Relaxed structures: CdZn4SeTe4

Films of CdZn4SeTe4 with (100) faces were cut to different thicknesses. Each has the bulk's composition, and bare surfaces. Indices refer to the conventional cell of the ordered crystal (Imm2). The in-plane lattice was held at the bulk's, and all atoms relaxed.

CdZn4SeTe4 (Imm2), relaxed in r2SCAN+D3(BJ):
{"group": "Imm2", "cell": {"a": 4.301, "b": 21.411, "c": 6.091}, "sites": [["Cd", "2a", 0, 0, 0.0005], ["Se", "2b", 0, 0.5, 0.755], ["Te", "4d", 0, 0.103, 0.7162], ["Te", "4d", 0, 0.3027, 0.7162], ["Zn", "4d", 0, 0.2029, 0.9671], ["Zn", "4d", 0, 0.4031, 0.9692]]}

The (100) surface of CdZn4SeTe4 (Imm2), 4.3 Å film, relaxed in HSE06:
20
Lattice="6.1526 0 0 0 21.6439 0 0 0 15.1472" pbc="T T F"
Te 1.565 8.499 5.988
Te 1.565 13.145 5.988
Te 1.564 4.179 6.378
Te 1.564 17.465 6.378
Se 1.773 0 6.701
Cd 2.764 10.822 6.921
Zn 2.657 6.423 7.136
Zn 2.657 15.221 7.136
Zn 2.69 2.095 7.493
Zn 2.69 19.549 7.493
Zn 5.767 8.727 7.654
Zn 5.767 12.917 7.654
Zn 5.734 4.399 8.011
Zn 5.734 17.245 8.011
Cd 5.84 0 8.226
Se 4.849 10.822 8.446
Te 4.64 6.643 8.769
Te 4.64 15.001 8.769
Te 4.641 2.323 9.159
Te 4.641 19.32 9.159

The (100) surface of CdZn4SeTe4 (Imm2), 4.3 Å film, relaxed in PBEsol:
20
Lattice="6.0748 0 0 0 21.3749 0 0 0 15.1472" pbc="T T F"
Te 1.548 8.385 5.979
Te 1.548 12.989 5.979
Te 1.542 4.118 6.384
Te 1.542 17.257 6.384
Se 1.758 0 6.693
Cd 2.733 10.687 6.927
Zn 2.618 6.339 7.145
Zn 2.618 15.036 7.145
Zn 2.656 2.067 7.516
Zn 2.656 19.308 7.516
Zn 5.693 8.62 7.631
Zn 5.693 12.755 7.631
Zn 5.655 4.349 8.002
Zn 5.655 17.026 8.002
Cd 5.77 0 8.22
Se 4.796 10.687 8.454
Te 4.579 6.57 8.763
Te 4.579 14.805 8.763
Te 4.585 2.302 9.169
Te 4.585 19.073 9.169

The (100) surface of CdZn4SeTe4 (Imm2), 4.3 Å film, relaxed in r2SCAN:
20
Lattice="6.1275 0 0 0 21.5408 0 0 0 15.1472" pbc="T T F"
Te 1.558 8.451 5.989
Te 1.558 13.09 5.989
Te 1.554 4.154 6.387
Te 1.554 17.387 6.387
Se 1.788 0 6.695
Cd 2.753 10.77 6.942
Zn 2.639 6.388 7.142
Zn 2.639 15.153 7.142
Zn 2.679 2.085 7.502
Zn 2.679 19.456 7.502
Zn 5.743 8.685 7.645
Zn 5.743 12.856 7.645
Zn 5.703 4.383 8.005
Zn 5.703 17.158 8.005
Cd 5.816 0 8.205
Se 4.851 10.77 8.452
Te 4.618 6.617 8.76
Te 4.618 14.924 8.76
Te 4.622 2.32 9.158
Te 4.622 19.221 9.158

The (100) surface of CdZn4SeTe4 (Imm2), 4.3 Å film, relaxed in r2SCAN+D3(BJ):
20
Lattice="6.0911 0 0 0 21.4116 0 0 0 15.1472" pbc="T T F"
Te 1.546 8.398 5.962
Te 1.546 13.014 5.962
Te 1.539 4.123 6.377
Te 1.539 17.288 6.377
Se 1.778 0 6.691
Cd 2.741 10.706 6.929
Zn 2.625 6.35 7.135
Zn 2.625 15.062 7.135
Zn 2.668 2.075 7.512
Zn 2.668 19.336 7.512
Zn 5.714 8.631 7.635
Zn 5.714 12.781 7.635
Zn 5.67 4.356 8.013
Zn 5.67 17.056 8.013
Cd 5.787 0 8.218
Se 4.824 10.706 8.456
Te 4.585 6.583 8.771
Te 4.585 14.829 8.771
Te 4.592 2.308 9.185
Te 4.592 19.104 9.185

The (100) surface of CdZn4SeTe4 (Imm2), 6.4 Å film, relaxed in HSE06:
30
Lattice="6.1526 0 0 0 21.6439 0 0 0 17.2943" pbc="T T F"
Se 1.553 0 6.346
Te 1.348 4.231 6.313
Te 1.365 8.562 6.313
Te 1.365 13.081 6.313
Te 1.348 17.413 6.313
Zn 2.636 2.06 6.922
Zn 2.634 6.39 6.943
Cd 2.85 10.822 6.91
Zn 2.634 15.253 6.943
Zn 2.636 19.584 6.922
Cd 0.201 0 8.647
Te 4.589 2.21 8.647
Zn 0.057 4.347 8.647
Te 4.618 6.515 8.647
Zn 0.08 8.711 8.647
Se 4.837 10.822 8.647
Zn 0.08 12.933 8.647
Te 4.618 15.129 8.647
Zn 0.057 17.297 8.647
Te 4.589 19.434 8.647
Zn 2.636 2.06 10.373
Zn 2.634 6.39 10.351
Cd 2.85 10.822 10.384
Zn 2.634 15.253 10.351
Zn 2.636 19.584 10.373
Se 1.553 0 10.948
Te 1.348 4.231 10.981
Te 1.365 8.562 10.982
Te 1.365 13.081 10.982
Te 1.348 17.413 10.981

The (100) surface of CdZn4SeTe4 (Imm2), 6.4 Å film, relaxed in PBEsol:
30
Lattice="6.0748 0 0 0 21.3749 0 0 0 17.2943" pbc="T T F"
Se 1.536 0 6.343
Te 1.323 4.172 6.33
Te 1.332 8.447 6.327
Te 1.332 12.928 6.327
Te 1.323 17.203 6.33
Zn 2.597 2.031 6.976
Zn 2.586 6.305 6.996
Cd 2.795 10.687 6.965
Zn 2.586 15.07 6.996
Zn 2.597 19.344 6.976
Cd 0.239 0 8.647
Te 4.557 2.186 8.647
Zn 0.075 4.305 8.647
Te 4.575 6.44 8.647
Zn 0.095 8.602 8.647
Se 4.799 10.687 8.647
Zn 0.095 12.773 8.647
Te 4.575 14.935 8.647
Zn 0.075 17.07 8.647
Te 4.557 19.189 8.647
Zn 2.597 2.031 10.318
Zn 2.586 6.305 10.298
Cd 2.795 10.687 10.329
Zn 2.586 15.07 10.298
Zn 2.597 19.344 10.318
Se 1.536 0 10.952
Te 1.323 4.172 10.964
Te 1.332 8.447 10.967
Te 1.332 12.928 10.967
Te 1.323 17.203 10.964

The (100) surface of CdZn4SeTe4 (Imm2), 6.4 Å film, relaxed in r2SCAN:
30
Lattice="6.1275 0 0 0 21.5408 0 0 0 17.2943" pbc="T T F"
Se 1.561 0 6.341
Te 1.341 4.206 6.322
Te 1.356 8.511 6.318
Te 1.356 13.029 6.318
Te 1.341 17.335 6.322
Cd 2.836 10.77 6.938
Zn 2.617 2.048 6.95
Zn 2.611 6.352 6.973
Zn 2.611 15.188 6.973
Zn 2.617 19.493 6.95
Cd 0.221 0 8.647
Te 4.575 2.202 8.647
Zn 0.059 4.331 8.647
Te 4.6 6.487 8.647
Zn 0.091 8.666 8.647
Se 4.844 10.77 8.647
Zn 0.091 12.875 8.647
Te 4.6 15.054 8.647
Zn 0.059 17.21 8.647
Te 4.575 19.338 8.647
Zn 2.617 2.048 10.344
Zn 2.611 6.352 10.322
Zn 2.611 15.188 10.322
Zn 2.617 19.493 10.344
Cd 2.836 10.77 10.357
Se 1.561 0 10.953
Te 1.341 4.206 10.972
Te 1.356 8.511 10.976
Te 1.356 13.029 10.976
Te 1.341 17.335 10.972

The (100) surface of CdZn4SeTe4 (Imm2), 6.4 Å film, relaxed in r2SCAN+D3(BJ):
30
Lattice="6.0911 0 0 0 21.4116 0 0 0 17.2943" pbc="T T F"
Se 1.543 0 6.331
Te 1.322 4.181 6.316
Te 1.339 8.463 6.311
Te 1.339 12.949 6.311
Te 1.322 17.23 6.316
Zn 2.605 2.037 6.948
Cd 2.828 10.706 6.936
Zn 2.605 19.375 6.948
Zn 2.598 6.316 6.97
Zn 2.598 15.096 6.97
Cd 0.233 0 8.647
Te 4.548 2.189 8.647
Zn 0.066 4.308 8.647
Te 4.573 6.452 8.647
Zn 0.101 8.613 8.647
Se 4.821 10.706 8.647
Zn 0.101 12.798 8.647
Te 4.573 14.96 8.647
Zn 0.066 17.104 8.647
Te 4.548 19.222 8.647
Zn 2.605 2.037 10.346
Zn 2.598 6.316 10.325
Zn 2.598 15.096 10.325
Zn 2.605 19.375 10.346
Cd 2.828 10.706 10.358
Se 1.543 0 10.963
Te 1.322 4.181 10.979
Te 1.339 8.463 10.983
Te 1.339 12.949 10.983
Te 1.322 17.23 10.979

The (100) surface of CdZn4SeTe4 (Imm2), 8.6 Å film, relaxed in HSE06:
40
Lattice="6.1526 0 0 0 21.6439 0 0 0 19.4415" pbc="T T F"
Te 1.355 8.539 6.158
Te 1.355 13.105 6.158
Te 1.354 4.197 6.296
Te 1.354 17.447 6.296
Se 1.585 0 6.412
Cd 2.732 10.822 6.925
Zn 2.562 6.39 6.984
Zn 2.562 15.254 6.984
Zn 2.617 2.063 7.087
Zn 2.617 19.581 7.087
Zn 6.097 8.713 8.372
Zn 6.097 12.931 8.372
Zn 6.114 4.356 8.528
Zn 6.114 17.288 8.528
Cd 0.137 0 8.606
Se 4.759 10.822 8.577
Te 4.548 6.524 8.662
Te 4.548 15.119 8.662
Te 4.542 2.214 8.822
Te 4.542 19.429 8.822
Te 1.466 8.607 10.619
Te 1.466 13.036 10.619
Te 1.472 4.298 10.779
Cd 3.214 10.822 10.835
Te 1.472 17.346 10.779
Se 1.683 0 10.864
Zn 3.037 6.466 10.914
Zn 3.037 15.178 10.914
Zn 3.021 2.109 11.069
Zn 3.021 19.535 11.069
Zn 5.693 8.759 12.355
Zn 5.693 12.885 12.355
Cd 5.808 0 12.517
Zn 5.638 4.432 12.458
Zn 5.638 17.212 12.458
Se 4.662 10.822 13.03
Te 4.43 6.625 13.145
Te 4.43 15.019 13.145
Te 4.432 2.283 13.284
Te 4.432 19.361 13.284

The (100) surface of CdZn4SeTe4 (Imm2), 8.6 Å film, relaxed in PBEsol:
40
Lattice="6.0748 0 0 0 21.3749 0 0 0 19.4415" pbc="T T F"
Te 1.33 8.425 6.184
Te 1.33 12.949 6.184
Te 1.326 4.139 6.326
Te 1.326 17.236 6.326
Se 1.563 0 6.418
Zn 2.514 6.304 7.041
Cd 2.677 10.687 6.997
Zn 2.514 15.07 7.041
Zn 2.57 2.033 7.145
Zn 2.57 19.342 7.145
Zn 6.034 8.602 8.39
Zn 6.034 12.773 8.39
Zn 6.045 4.31 8.547
Zn 6.045 17.065 8.547
Cd 0.156 0 8.618
Se 4.72 10.687 8.597
Te 4.497 6.448 8.681
Te 4.497 14.927 8.681
Te 4.494 2.192 8.84
Te 4.494 19.183 8.84
Te 1.457 8.496 10.601
Te 1.457 12.879 10.601
Se 1.682 0 10.844
Te 1.46 4.239 10.761
Cd 3.194 10.687 10.823
Te 1.46 17.135 10.761
Zn 3.008 6.377 10.895
Zn 3.008 14.998 10.895
Zn 2.996 2.086 11.052
Zn 2.996 19.289 11.052
Zn 5.608 8.655 12.296
Zn 5.608 12.72 12.296
Cd 5.715 0 12.445
Zn 5.552 4.383 12.4
Zn 5.552 16.992 12.4
Se 4.601 10.687 13.024
Te 4.363 6.549 13.115
Te 4.363 14.826 13.115
Te 4.367 2.262 13.257
Te 4.367 19.113 13.257

The (100) surface of CdZn4SeTe4 (Imm2), 8.6 Å film, relaxed in r2SCAN:
40
Lattice="6.1275 0 0 0 21.5408 0 0 0 19.4415" pbc="T T F"
Te 1.343 8.488 6.169
Te 1.343 13.053 6.169
Te 1.343 4.171 6.313
Te 1.343 17.37 6.313
Se 1.594 0 6.409
Zn 2.538 6.353 7.01
Cd 2.708 10.77 6.961
Zn 2.538 15.188 7.01
Zn 2.598 2.051 7.113
Zn 2.598 19.49 7.113
Zn 6.081 8.667 8.383
Zn 6.081 12.874 8.383
Zn 6.092 4.34 8.541
Zn 6.092 17.201 8.541
Cd 0.156 0 8.611
Se 4.761 10.77 8.581
Te 4.528 6.495 8.662
Te 4.528 15.046 8.662
Te 4.526 2.208 8.824
Te 4.526 19.333 8.824
Te 1.462 8.563 10.617
Te 1.462 12.978 10.617
Te 1.464 4.276 10.779
Cd 3.22 10.77 10.83
Te 1.464 17.265 10.779
Se 1.698 0 10.861
Zn 3.028 6.431 10.901
Zn 3.028 15.11 10.901
Zn 3.017 2.104 11.059
Zn 3.017 19.437 11.059
Zn 5.661 8.719 12.328
Zn 5.661 12.821 12.328
Zn 5.601 4.417 12.432
Zn 5.601 17.124 12.432
Cd 5.772 0 12.48
Se 4.658 10.77 13.032
Te 4.407 6.599 13.128
Te 4.407 14.941 13.128
Te 4.406 2.283 13.273
Te 4.406 19.258 13.273

The (100) surface of CdZn4SeTe4 (Imm2), 8.6 Å film, relaxed in r2SCAN+D3(BJ):
40
Lattice="6.0911 0 0 0 21.4116 0 0 0 19.4415" pbc="T T F"
Te 1.327 8.438 6.163
Te 1.327 12.973 6.163
Te 1.328 4.145 6.309
Te 1.328 17.267 6.309
Se 1.583 0 6.4
Zn 2.521 6.316 7.016
Cd 2.693 10.706 6.973
Zn 2.521 15.096 7.016
Zn 2.585 2.04 7.12
Zn 2.585 19.372 7.12
Zn 6.049 8.614 8.382
Zn 6.049 12.798 8.382
Zn 6.06 4.316 8.54
Zn 6.06 17.096 8.54
Cd 0.162 0 8.606
Se 4.734 10.706 8.592
Te 4.5 6.457 8.67
Te 4.5 14.954 8.67
Te 4.5 2.195 8.833
Te 4.5 19.217 8.833
Te 1.455 8.511 10.608
Te 1.455 12.901 10.608
Se 1.689 0 10.85
Te 1.455 4.248 10.772
Cd 3.208 10.706 10.836
Te 1.455 17.163 10.772
Zn 3.015 6.39 10.902
Zn 3.015 15.021 10.902
Zn 3.003 2.092 11.06
Zn 3.003 19.32 11.06
Zn 5.631 8.666 12.321
Zn 5.631 12.746 12.321
Zn 5.567 4.39 12.426
Zn 5.567 17.022 12.426
Cd 5.739 0 12.468
Se 4.629 10.706 13.041
Te 4.374 6.561 13.133
Te 4.374 14.851 13.133
Te 4.372 2.267 13.278
Te 4.372 19.144 13.278
